Relaxed structures from a DFT study of interstitial O at the P core of the Lomer edge dislocation in GaP (F-43m)

They can include metastable forms and reference structures, such as a clean host or a free molecule. Learned potentials proposed many of the starting structures, and made any amorphous part.

The defect in the perfect supercell (Ga288OP288), relaxed in r2SCAN:
577
Lattice="20.0321 -18.8864 0 20.0321 18.8864 0 0 0 15.4207" pbc="T T T"
P 20.032 -16.526 0.001
Ga 22.258 -15.739 0.001
P 15.582 -13.376 0.001
P 22.256 -13.379 0.002
Ga 17.807 -12.591 0.001
Ga 24.481 -12.592 0.002
P 11.131 -10.229 -0.001
P 17.806 -10.23 0.001
P 24.477 -10.232 0.005
Ga 13.356 -9.443 0
Ga 20.032 -9.444 0.002
Ga 26.701 -9.443 0.008
P 13.356 -7.082 0
P 20.029 -7.084 0.002
P 26.636 -7.082 0.04
Ga 15.581 -6.296 0.001
Ga 22.254 -6.296 0.003
P 8.905 -3.933 -0.001
P 15.581 -3.935 0
P 22.255 -3.935 0.004
P 28.909 -3.915 0.038
P 35.614 -3.929 0.009
Ga 17.807 -3.15 0.001
Ga 11.13 -3.147 0
Ga 24.479 -3.147 0.009
P 4.452 -0.786 0
P 11.13 -0.786 0
P 24.483 -0.786 0.004
P 37.838 -0.786 0
P 31.137 -0.718 0.039
Ga 0 0 0
Ga 6.678 0.001 0
Ga 13.356 0 -0.001
Ga 20.033 -0.002 0
Ga 26.707 0.004 0.008
Ga 33.384 0.008 0.007
P 6.678 2.362 0
P 26.709 2.364 0.003
P 33.387 2.368 0.004
Ga 8.904 3.149 0
Ga 22.26 3.147 -0.002
Ga 28.934 3.152 0.002
Ga 35.613 3.151 0.002
P 8.903 5.51 0.001
P 28.936 5.513 -0.001
Ga 11.13 6.292 0
Ga 31.162 6.297 0
P 11.125 8.654 0.01
P 13.367 11.796 0.036
Ga 17.811 15.741 0
Ga 28.828 -6.279 0.085
Ga 31.111 -3.052 0.084
Ga 18.919 -15.739 1.929
P 18.918 -13.379 1.929
P 25.596 -13.377 1.929
Ga 14.469 -12.589 1.929
Ga 21.143 -12.593 1.93
P 14.469 -10.229 1.929
P 21.141 -10.232 1.931
P 27.818 -10.228 1.933
Ga 10.019 -9.442 1.927
Ga 16.694 -9.443 1.929
Ga 23.365 -9.445 1.934
Ga 30.042 -9.437 1.935
P 10.019 -7.081 1.926
P 16.693 -7.083 1.929
P 23.339 -7.084 1.945
Ga 12.244 -6.295 1.927
Ga 18.918 -6.297 1.93
Ga 32.262 -6.286 1.935
P 5.567 -3.933 1.925
P 12.243 -3.934 1.928
P 18.919 -3.937 1.929
P 25.578 -3.929 1.946
Ga 7.792 -3.146 1.927
Ga 14.468 -3.149 1.928
Ga 21.143 -3.149 1.933
Ga 34.492 -3.143 1.935
P 1.114 -0.787 1.927
P 7.792 -0.785 1.927
P 14.469 -0.788 1.927
P 21.145 -0.789 1.929
P 27.811 -0.771 1.946
P 34.497 -0.783 1.932
Ga 3.34 0.001 1.927
Ga 10.017 0.001 1.927
Ga 16.696 -0.005 1.925
Ga 23.37 0 1.932
Ga 36.725 0 1.929
P 3.339 2.361 1.928
P 10.017 2.361 1.927
P 16.698 2.354 1.92
P 23.372 2.361 1.927
P 30.04 2.391 1.944
P 36.725 2.361 1.929
Ga 5.565 3.149 1.928
Ga 12.244 3.146 1.926
Ga 18.923 3.144 1.922
Ga 25.597 3.15 1.931
Ga 32.274 3.154 1.933
P 12.245 5.507 1.926
P 18.925 5.504 1.916
P 25.599 5.51 1.926
P 32.275 5.514 1.93
Ga 7.79 6.297 1.929
Ga 14.473 6.289 1.914
Ga 21.15 6.293 1.921
Ga 27.824 6.298 1.928
P 14.474 8.65 1.903
P 21.152 8.654 1.916
P 27.825 8.659 1.925
Ga 16.7 9.44 1.909
Ga 23.377 9.443 1.921
P 16.702 11.802 1.903
P 23.379 11.804 1.919
Ga 18.928 12.59 1.914
Ga 25.603 12.593 1.923
P 18.923 14.951 1.925
Ga 21.148 15.739 1.925
P 30.031 -7.075 1.951
Ga 25.55 -6.289 1.962
P 32.262 -3.921 1.951
Ga 27.799 -3.131 1.956
Ga 30.027 0.042 1.961
Ga 15.585 3.138 3.846
P 15.589 5.497 3.837
P 22.263 5.507 3.849
Ga 17.813 6.29 3.842
P 17.816 8.65 3.834
P 24.489 8.657 3.849
Ga 13.358 9.435 3.828
Ga 20.041 9.441 3.841
P 13.365 11.798 3.81
P 20.047 11.802 3.836
Ga 15.59 12.592 3.828
Ga 22.27 12.592 3.845
P 20.033 -16.526 3.856
Ga 22.258 -15.738 3.856
P 15.58 -13.378 3.857
P 22.258 -13.378 3.857
Ga 17.806 -12.592 3.857
Ga 24.483 -12.591 3.857
P 11.13 -10.227 3.856
P 17.805 -10.231 3.858
P 24.481 -10.23 3.86
Ga 13.356 -9.442 3.856
Ga 20.03 -9.445 3.86
Ga 26.706 -9.441 3.861
P 13.355 -7.082 3.856
P 20.02 -7.084 3.864
P 26.696 -7.08 3.868
Ga 8.908 -6.294 3.853
Ga 15.58 -6.296 3.857
Ga 22.241 -6.295 3.872
Ga 28.92 -6.29 3.877
P 8.905 -3.933 3.855
P 15.58 -3.935 3.856
P 22.25 -3.934 3.865
P 28.926 -3.928 3.872
P 35.614 -3.935 3.853
Ga 17.807 -3.152 3.857
Ga 4.455 -3.146 3.853
Ga 11.13 -3.147 3.855
Ga 24.473 -3.143 3.872
Ga 31.151 -3.135 3.877
P 4.453 -0.785 3.855
P 11.13 -0.787 3.855
P 17.808 -0.792 3.853
P 24.478 -0.782 3.865
P 31.154 -0.774 3.867
P 37.839 -0.787 3.855
Ga 0.001 0 3.855
Ga 6.679 0.002 3.855
Ga 13.356 -0.002 3.854
Ga 20.033 -0.003 3.856
Ga 26.701 0.009 3.872
Ga 33.384 0.004 3.861
P 6.679 2.362 3.856
P 13.357 2.358 3.853
P 20.036 2.357 3.85
P 26.706 2.369 3.863
P 33.386 2.364 3.859
Ga 8.905 3.149 3.855
Ga 22.26 3.146 3.854
Ga 35.612 3.148 3.857
Ga 28.929 3.164 3.871
P 8.905 5.51 3.855
P 28.933 5.521 3.861
Ga 11.131 6.294 3.853
Ga 24.488 6.296 3.853
Ga 31.162 6.299 3.858
P 11.13 8.656 3.854
Ga 26.714 9.445 3.852
P 26.716 11.806 3.851
P 22.262 14.953 3.852
Ga 17.809 15.739 3.852
Ga 32.266 -6.289 5.692
P 14.484 8.634 5.742
P 16.721 11.797 5.742
Ga 18.919 -15.739 5.784
P 18.92 -13.379 5.784
P 25.598 -13.376 5.784
Ga 14.468 -12.591 5.785
Ga 21.145 -12.591 5.785
P 14.467 -10.231 5.784
P 21.145 -10.231 5.786
P 27.824 -10.228 5.785
Ga 10.018 -9.441 5.783
Ga 16.693 -9.444 5.785
Ga 23.37 -9.443 5.788
P 10.018 -7.08 5.782
P 16.689 -7.083 5.787
P 23.367 -7.082 5.792
P 30.045 -7.08 5.79
Ga 12.243 -6.295 5.784
Ga 18.913 -6.297 5.791
Ga 25.593 -6.294 5.799
P 5.567 -3.932 5.782
P 12.242 -3.934 5.783
P 18.916 -3.936 5.787
P 25.593 -3.933 5.795
P 32.271 -3.931 5.789
Ga 7.792 -3.146 5.782
Ga 14.468 -3.149 5.784
Ga 21.14 -3.147 5.791
Ga 27.82 -3.145 5.801
Ga 34.499 -3.15 5.782
P 1.115 -0.786 5.782
P 7.792 -0.785 5.783
P 14.468 -0.788 5.783
P 21.143 -0.787 5.787
P 27.82 -0.784 5.795
P 34.499 -0.788 5.785
Ga 3.34 0.002 5.782
Ga 10.017 0.001 5.783
Ga 16.696 -0.008 5.779
Ga 23.367 0.002 5.791
Ga 30.046 0.003 5.798
Ga 36.725 -0.001 5.783
P 3.34 2.362 5.783
P 10.018 2.361 5.782
P 16.699 2.35 5.773
P 23.37 2.363 5.785
P 30.047 2.365 5.791
P 36.726 2.36 5.784
Ga 5.566 3.149 5.783
Ga 12.244 3.145 5.78
Ga 18.923 3.142 5.777
Ga 32.273 3.148 5.787
Ga 25.595 3.152 5.79
P 12.246 5.506 5.778
P 18.927 5.502 5.769
P 25.597 5.512 5.784
P 32.274 5.509 5.785
Ga 7.792 6.298 5.784
Ga 14.477 6.277 5.761
Ga 21.151 6.293 5.775
Ga 27.822 6.303 5.788
P 21.155 8.653 5.769
P 27.823 8.662 5.783
Ga 10.019 9.445 5.782
Ga 16.706 9.436 5.759
Ga 23.379 9.444 5.775
P 23.383 11.805 5.772
Ga 18.94 12.59 5.761
Ga 25.605 12.594 5.777
P 18.925 14.951 5.777
Ga 21.149 15.74 5.779
P 13.402 11.772 7.526
P 20.033 -16.526 7.711
Ga 22.259 -15.738 7.711
P 15.581 -13.379 7.712
P 22.259 -13.377 7.712
Ga 17.807 -12.592 7.712
Ga 24.485 -12.59 7.713
P 11.13 -10.23 7.711
P 17.806 -10.231 7.712
P 24.487 -10.229 7.714
Ga 13.355 -9.443 7.712
Ga 20.032 -9.444 7.714
Ga 26.713 -9.442 7.716
P 13.354 -7.083 7.712
P 20.031 -7.083 7.715
P 26.714 -7.081 7.721
Ga 8.906 -6.293 7.71
Ga 15.578 -6.296 7.714
Ga 22.257 -6.296 7.72
Ga 28.943 -6.299 7.733
P 8.904 -3.933 7.71
P 15.579 -3.935 7.712
P 22.257 -3.935 7.717
P 28.939 -3.937 7.725
P 35.618 -3.939 7.705
Ga 31.168 -3.153 7.733
Ga 4.453 -3.145 7.709
Ga 11.13 -3.147 7.711
Ga 17.805 -3.149 7.714
Ga 24.483 -3.147 7.722
P 4.453 -0.785 7.71
P 11.129 -0.786 7.711
P 17.806 -0.789 7.711
P 24.483 -0.786 7.717
P 31.162 -0.791 7.72
P 37.839 -0.789 7.71
Ga 0.001 0 7.71
Ga 6.679 0.002 7.71
Ga 13.355 0 7.71
Ga 20.031 -0.001 7.713
Ga 26.709 0.001 7.721
Ga 33.388 -0.003 7.715
P 6.679 2.363 7.711
P 13.356 2.36 7.709
P 20.033 2.36 7.708
P 26.709 2.362 7.716
P 33.387 2.358 7.713
Ga 8.905 3.15 7.71
Ga 15.587 3.132 7.699
Ga 22.258 3.149 7.711
Ga 28.935 3.149 7.718
Ga 35.613 3.146 7.712
P 8.906 5.51 7.71
P 15.594 5.487 7.685
P 22.26 5.509 7.706
P 28.936 5.51 7.713
Ga 11.134 6.294 7.707
Ga 17.815 6.285 7.695
Ga 24.485 6.298 7.71
Ga 31.161 6.296 7.713
P 17.824 8.645 7.682
P 11.136 8.655 7.705
P 24.487 8.659 7.707
Ga 13.369 9.417 7.659
Ga 20.046 9.44 7.694
Ga 26.711 9.448 7.71
P 20.058 11.801 7.685
P 26.712 11.808 7.709
Ga 15.611 12.588 7.659
Ga 22.276 12.593 7.698
P 22.26 14.953 7.708
Ga 17.81 15.736 7.706
Ga 32.328 -6.332 9.393
Ga 18.919 -15.74 9.639
P 18.92 -13.379 9.639
P 25.6 -13.375 9.639
Ga 14.468 -12.592 9.639
Ga 21.146 -12.591 9.639
P 14.468 -10.231 9.639
P 21.147 -10.231 9.64
P 27.832 -10.226 9.641
Ga 10.017 -9.442 9.638
Ga 16.693 -9.444 9.639
Ga 23.373 -9.443 9.642
P 10.017 -7.081 9.638
P 16.692 -7.083 9.64
P 23.374 -7.082 9.645
P 30.09 -7.08 9.645
Ga 12.242 -6.295 9.639
Ga 18.917 -6.297 9.641
P 32.287 -3.974 9.644
P 5.566 -3.932 9.637
P 12.242 -3.934 9.639
P 18.919 -3.936 9.641
P 25.599 -3.935 9.648
Ga 34.499 -3.16 9.636
Ga 7.792 -3.145 9.638
Ga 14.467 -3.148 9.639
Ga 21.144 -3.148 9.643
P 1.113 -0.786 9.638
P 7.791 -0.785 9.638
P 14.468 -0.787 9.638
P 21.145 -0.788 9.64
P 27.824 -0.788 9.647
P 34.5 -0.796 9.64
Ga 3.339 0.002 9.638
Ga 10.017 0.002 9.638
Ga 16.694 -0.003 9.638
Ga 23.37 0.001 9.643
Ga 30.052 -0.004 9.65
Ga 36.724 -0.004 9.638
P 3.34 2.362 9.639
P 10.017 2.363 9.638
P 16.695 2.357 9.634
P 23.371 2.361 9.639
P 30.049 2.358 9.644
P 36.725 2.357 9.639
Ga 18.92 3.146 9.635
Ga 25.596 3.149 9.641
Ga 32.274 3.146 9.641
Ga 5.566 3.15 9.639
Ga 12.242 3.151 9.638
P 12.244 5.513 9.638
P 18.922 5.506 9.629
P 25.598 5.51 9.637
P 32.275 5.507 9.639
Ga 7.795 6.3 9.639
Ga 14.482 6.265 9.607
Ga 21.147 6.296 9.633
Ga 27.823 6.298 9.639
P 14.5 8.616 9.575
P 21.149 8.656 9.629
P 27.824 8.659 9.637
Ga 10.029 9.449 9.637
Ga 16.717 9.428 9.607
Ga 23.375 9.445 9.633
P 16.743 11.789 9.575
P 23.376 11.806 9.633
Ga 18.953 12.59 9.607
Ga 25.6 12.594 9.636
P 18.917 14.95 9.637
Ga 21.143 15.74 9.637
Ga 25.602 -6.297 9.651
Ga 27.826 -3.15 9.651
P 13.5 11.702 11.196
Ga 13.395 9.382 11.5
Ga 15.652 12.575 11.5
P 20.032 -16.527 11.566
Ga 22.258 -15.738 11.566
P 15.581 -13.38 11.566
P 22.26 -13.377 11.567
Ga 17.806 -12.592 11.566
Ga 24.486 -12.589 11.567
P 11.13 -10.23 11.565
P 17.806 -10.232 11.567
P 24.488 -10.228 11.569
Ga 13.356 -9.443 11.566
Ga 20.032 -9.444 11.567
Ga 26.715 -9.438 11.568
P 13.355 -7.082 11.566
P 20.03 -7.084 11.568
P 26.731 -7.078 11.572
Ga 8.905 -6.293 11.565
Ga 15.58 -6.296 11.567
Ga 22.255 -6.296 11.569
Ga 28.972 -6.29 11.59
P 8.904 -3.933 11.565
P 15.58 -3.935 11.566
P 22.258 -3.935 11.57
P 28.936 -3.935 11.584
P 35.596 -3.949 11.573
Ga 31.169 -3.184 11.59
Ga 4.452 -3.146 11.564
Ga 11.13 -3.146 11.566
Ga 17.806 -3.15 11.567
Ga 24.483 -3.147 11.573
P 4.453 -0.785 11.565
P 11.13 -0.785 11.566
P 17.807 -0.789 11.565
P 24.483 -0.787 11.57
P 31.165 -0.808 11.571
P 37.836 -0.79 11.567
Ga -0.002 -0.002 11.566
Ga 6.679 0.003 11.566
Ga 13.355 0.001 11.565
Ga 20.032 -0.001 11.567
Ga 26.709 0.001 11.572
Ga 33.385 -0.006 11.568
P 6.68 2.364 11.566
P 13.356 2.362 11.564
P 20.034 2.36 11.563
P 26.71 2.362 11.568
P 33.387 2.356 11.568
Ga 15.583 3.146 11.561
Ga 22.259 3.148 11.565
Ga 35.612 3.145 11.566
Ga 8.906 3.153 11.566
Ga 28.935 3.151 11.568
P 8.907 5.514 11.567
P 15.583 5.506 11.554
P 22.26 5.509 11.561
P 28.936 5.511 11.565
Ga 11.131 6.312 11.569
Ga 17.809 6.293 11.556
Ga 24.485 6.297 11.563
Ga 31.162 6.296 11.566
P 11.138 8.678 11.574
P 17.811 8.655 11.551
P 24.487 8.658 11.561
Ga 20.036 9.444 11.555
Ga 26.712 9.446 11.563
P 20.037 11.804 11.554
P 26.712 11.806 11.563
Ga 22.262 12.592 11.56
P 22.259 14.953 11.563
Ga 17.793 15.734 11.568
O 32.492 -6.453 12.127
Ga 18.919 -15.739 13.494
P 18.92 -13.378 13.494
P 25.597 -13.377 13.495
Ga 14.468 -12.591 13.493
Ga 21.145 -12.591 13.494
P 14.468 -10.23 13.493
P 21.145 -10.231 13.495
P 27.822 -10.227 13.499
Ga 10.018 -9.442 13.492
Ga 16.694 -9.444 13.494
Ga 23.371 -9.443 13.495
Ga 30.048 -9.43 13.515
P 10.018 -7.081 13.492
P 16.692 -7.083 13.494
P 23.368 -7.082 13.495
Ga 12.243 -6.295 13.493
Ga 18.918 -6.297 13.495
Ga 25.595 -6.294 13.494
P 5.566 -3.933 13.491
P 12.243 -3.934 13.493
P 18.919 -3.937 13.494
P 25.594 -3.934 13.502
Ga 34.488 -3.151 13.514
Ga 7.792 -3.146 13.492
Ga 14.468 -3.148 13.494
Ga 21.144 -3.149 13.496
Ga 27.819 -3.145 13.511
P 1.113 -0.787 13.493
P 7.791 -0.785 13.493
P 14.468 -0.787 13.492
P 21.146 -0.788 13.494
P 27.821 -0.784 13.501
P 34.497 -0.787 13.498
Ga 3.339 0.001 13.493
Ga 10.017 0.002 13.493
Ga 16.695 -0.002 13.492
Ga 23.371 0 13.496
Ga 30.047 0.002 13.493
Ga 36.723 0 13.494
P 3.339 2.361 13.494
P 10.017 2.363 13.493
P 16.696 2.358 13.488
P 23.372 2.361 13.492
P 30.047 2.364 13.493
P 36.725 2.361 13.495
Ga 5.565 3.149 13.494
Ga 18.921 3.146 13.489
Ga 25.597 3.149 13.494
Ga 32.274 3.148 13.494
Ga 12.243 3.15 13.491
P 12.244 5.512 13.491
P 18.923 5.507 13.484
P 25.599 5.51 13.491
P 32.275 5.509 13.493
Ga 7.79 6.299 13.495
Ga 14.471 6.294 13.485
Ga 21.148 6.295 13.487
Ga 27.823 6.298 13.492
P 14.47 8.655 13.473
P 21.149 8.656 13.483
P 27.825 8.659 13.491
Ga 16.696 9.443 13.478
Ga 23.374 9.444 13.488
P 16.696 11.804 13.473
P 23.375 11.805 13.487
Ga 18.923 12.59 13.484
Ga 25.6 12.593 13.49
P 18.918 14.951 13.491
Ga 21.145 15.739 13.49
P 29.918 -7.073 13.61
P 32.223 -3.815 13.609
Ga 32.031 -6.123 13.858
Ga 8.906 -6.294 15.419
Ga 4.453 -3.146 15.419
P 17.808 -0.79 15.419
P 13.356 2.361 15.418
P 20.035 2.358 15.417
Ga 15.584 3.143 15.415
P 15.586 5.503 15.409
P 22.262 5.508 15.414
Ga 17.811 6.293 15.411
Ga 24.487 6.296 15.418
P 17.812 8.654 15.404
P 24.488 8.657 15.415
Ga 13.347 9.432 15.402
Ga 20.037 9.442 15.41
Ga 26.713 9.445 15.418
P 20.04 11.803 15.409
P 26.714 11.806 15.417
Ga 15.589 12.604 15.402
Ga 22.264 12.592 15.414
P 22.26 14.953 15.417
